Relaxed structures: F-43m InAs(110) on P21/m ZrS3(001)

3 cells of InAs(110) on 4 of ZrS3(001), with [1-1-2] along [010]; the film is strained by −2.5% and −2.5% in the plane and +2.1% along its normal. The learned potential PET-MAD placed the film on the substrate, for up to three pairs of terminations. DFT then relaxed up to 6 Å on each side of the interface, with the rest of the substrate held and the rest of the film rigid, and the same atoms of each slab alone.

The interface (33 As, 33 In, 72 S and 24 Zr atoms), relaxed in r2SCAN+rVV10:
162
Lattice="7.2734 0 0 0 10.2858 0 0 0 64" pbc="T T F"
S 0.903 1.978 7.288
S 4.54 1.978 7.288
S 0.91 5.057 7.282
S 4.546 5.057 7.282
S 0.903 7.121 7.288
S 4.54 7.121 7.288
S 0.91 10.2 7.282
S 4.546 10.2 7.282
Zr 2.726 0.947 8.857
Zr 6.362 0.947 8.857
Zr 2.726 6.089 8.857
Zr 6.362 6.089 8.857
S 2.728 3.518 9.77
S 6.364 3.518 9.77
S 2.728 8.661 9.77
S 6.364 8.661 9.77
S 0.908 0.942 10.721
S 4.545 0.942 10.721
S 0.908 6.085 10.721
S 4.545 6.085 10.721
Zr 0.909 3.515 11.633
Zr 4.546 3.515 11.633
Zr 0.909 8.658 11.633
Zr 4.546 8.658 11.633
S 2.728 2.474 13.192
S 6.364 2.474 13.192
S 2.728 4.537 13.212
S 6.364 4.537 13.212
S 2.728 7.617 13.192
S 6.364 7.617 13.192
S 2.728 9.68 13.212
S 6.364 9.68 13.212
S 0.909 1.086 16.232
S 4.546 1.086 16.232
S 0.909 6.229 16.232
S 4.546 6.229 16.232
S 0.909 3.149 16.252
S 4.546 3.149 16.252
S 0.909 8.292 16.252
S 4.546 8.292 16.252
Zr 2.728 2.108 17.812
Zr 6.364 2.108 17.812
Zr 2.728 7.251 17.812
Zr 6.364 7.251 17.812
S 2.728 4.681 18.709
S 6.364 4.681 18.709
S 2.728 9.824 18.709
S 6.364 9.824 18.709
S 0.909 2.108 19.682
S 4.546 2.108 19.682
S 0.909 7.251 19.682
S 4.546 7.251 19.682
Zr 0.909 4.681 20.579
Zr 4.546 4.681 20.579
Zr 0.909 9.823 20.579
Zr 4.546 9.823 20.579
S 2.728 3.64 22.139
S 6.364 3.64 22.139
S 2.728 8.783 22.139
S 6.364 8.783 22.139
S 2.728 0.56 22.159
S 6.364 0.56 22.159
S 2.728 5.703 22.159
S 6.364 5.703 22.159
S 0.909 2.251 25.178
S 4.546 2.251 25.178
S 0.909 4.315 25.198
S 4.546 4.315 25.198
S 0.909 7.394 25.178
S 4.546 7.394 25.178
S 0.909 9.458 25.198
S 4.546 9.458 25.198
Zr 2.728 3.274 26.758
Zr 6.364 3.274 26.758
Zr 2.728 8.417 26.758
Zr 6.364 8.417 26.758
S 2.727 5.837 27.648
S 2.727 0.7 27.662
S 6.362 0.707 27.66
S 6.368 5.856 27.651
S 0.913 3.274 28.63
S 4.542 3.272 28.629
S 0.905 8.417 28.63
S 4.55 8.418 28.629
Zr 0.904 0.706 29.535
Zr 4.546 0.701 29.535
Zr 0.915 5.846 29.524
Zr 4.544 5.847 29.517
S 6.357 4.752 30.999
S 2.74 6.94 31
S 6.359 1.704 31.141
S 2.727 1.77 31.077
S 6.364 9.92 31.077
S 2.72 9.985 31.136
S 2.727 4.878 31.175
S 6.37 6.814 31.189
As 4.442 0.644 34.236
As 6.892 4.051 34.233
As 2.011 7.506 34.248
In 4.573 3.129 34.933
In 6.976 6.547 34.913
In 2.14 9.99 34.949
In 0.563 3.396 36.614
In 2.974 6.818 36.608
In 5.413 10.241 36.595
As 0.611 0.787 36.739
As 3.043 4.211 36.729
As 5.455 7.633 36.719
As 4.288 0.757 38.858
In 4.236 3.363 38.914
As 6.707 4.194 38.868
In 6.653 6.8 38.907
As 1.855 7.619 38.868
In 1.814 10.223 38.916
As 0.622 0.775 41.081
In 0.582 3.376 41.082
As 3.047 4.204 41.081
In 3.007 6.804 41.082
As 5.471 7.633 41.081
In 5.431 10.233 41.082
As 4.259 0.775 43.279
In 4.219 3.376 43.279
As 6.684 4.204 43.279
In 6.643 6.804 43.279
As 1.835 7.633 43.279
In 1.794 10.233 43.279
As 0.622 0.775 45.476
In 0.582 3.376 45.476
As 3.047 4.204 45.476
In 3.007 6.804 45.476
As 5.471 7.633 45.476
In 5.431 10.233 45.476
As 4.259 0.775 47.673
In 4.219 3.376 47.674
As 6.684 4.204 47.673
In 6.643 6.804 47.674
As 1.835 7.633 47.673
In 1.794 10.233 47.674
As 0.622 0.775 49.87
In 0.582 3.376 49.871
As 3.047 4.204 49.87
In 3.007 6.804 49.871
As 5.471 7.633 49.87
In 5.431 10.233 49.871
In 4.238 3.359 52.03
In 6.662 6.788 52.03
In 1.813 10.217 52.03
As 4.285 0.755 52.09
As 6.709 4.183 52.09
As 1.861 7.612 52.09
As 0.616 0.771 54.221
As 3.04 4.199 54.221
As 5.465 7.628 54.221
In 0.57 3.375 54.347
In 2.994 6.804 54.347
In 5.419 10.232 54.347
In 4.587 3.104 55.982
In 7.012 6.532 55.982
In 2.163 9.961 55.982
As 4.449 0.629 56.729
As 6.874 4.058 56.729
As 2.025 7.487 56.729

The strained slab of F-43m InAs(110) alone (33 As and 33 In atoms), relaxed in r2SCAN+rVV10:
66
Lattice="7.2734 0 0 0 10.2858 0 0 0 35.84" pbc="T T F"
As 4.45 0.643 6.661
As 6.874 4.072 6.661
As 2.025 7.5 6.661
In 4.59 3.115 7.409
In 7.014 6.544 7.409
In 2.165 9.973 7.409
In 0.573 3.382 9.029
In 2.997 6.811 9.029
In 5.422 10.239 9.029
As 0.622 0.776 9.183
As 3.047 4.205 9.183
As 5.471 7.634 9.183
As 4.297 0.756 11.297
As 6.722 4.185 11.297
As 1.873 7.614 11.297
In 4.248 3.362 11.366
In 6.672 6.791 11.366
In 1.823 10.22 11.366
As 0.629 0.78 13.524
In 0.589 3.381 13.525
As 3.054 4.209 13.524
In 3.013 6.809 13.525
As 5.478 7.638 13.524
In 5.438 10.238 13.525
As 4.266 0.78 15.722
In 4.225 3.381 15.722
As 6.69 4.209 15.722
In 6.65 6.809 15.722
As 1.841 7.638 15.722
In 1.801 10.238 15.722
As 0.629 0.78 17.919
In 0.589 3.381 17.919
As 3.054 4.209 17.919
In 3.013 6.809 17.919
As 5.478 7.638 17.919
In 5.438 10.238 17.919
As 4.266 0.78 20.116
In 4.225 3.381 20.116
As 6.69 4.209 20.116
In 6.65 6.809 20.116
As 1.841 7.638 20.116
In 1.801 10.238 20.116
As 0.629 0.78 22.313
In 0.589 3.381 22.314
As 3.054 4.209 22.313
In 3.013 6.809 22.314
As 5.478 7.638 22.313
In 5.438 10.238 22.314
As 4.292 0.76 24.533
In 4.244 3.364 24.473
As 6.716 4.188 24.533
In 6.669 6.793 24.473
As 1.867 7.617 24.533
In 1.82 10.222 24.473
As 0.622 0.776 26.664
As 3.047 4.205 26.664
As 5.471 7.633 26.664
In 0.576 3.38 26.79
In 3.001 6.809 26.79
In 5.425 10.237 26.79
In 4.594 3.109 28.425
In 7.018 6.537 28.425
In 2.169 9.966 28.425
As 4.456 0.634 29.171
As 6.88 4.063 29.171
As 2.031 7.492 29.171
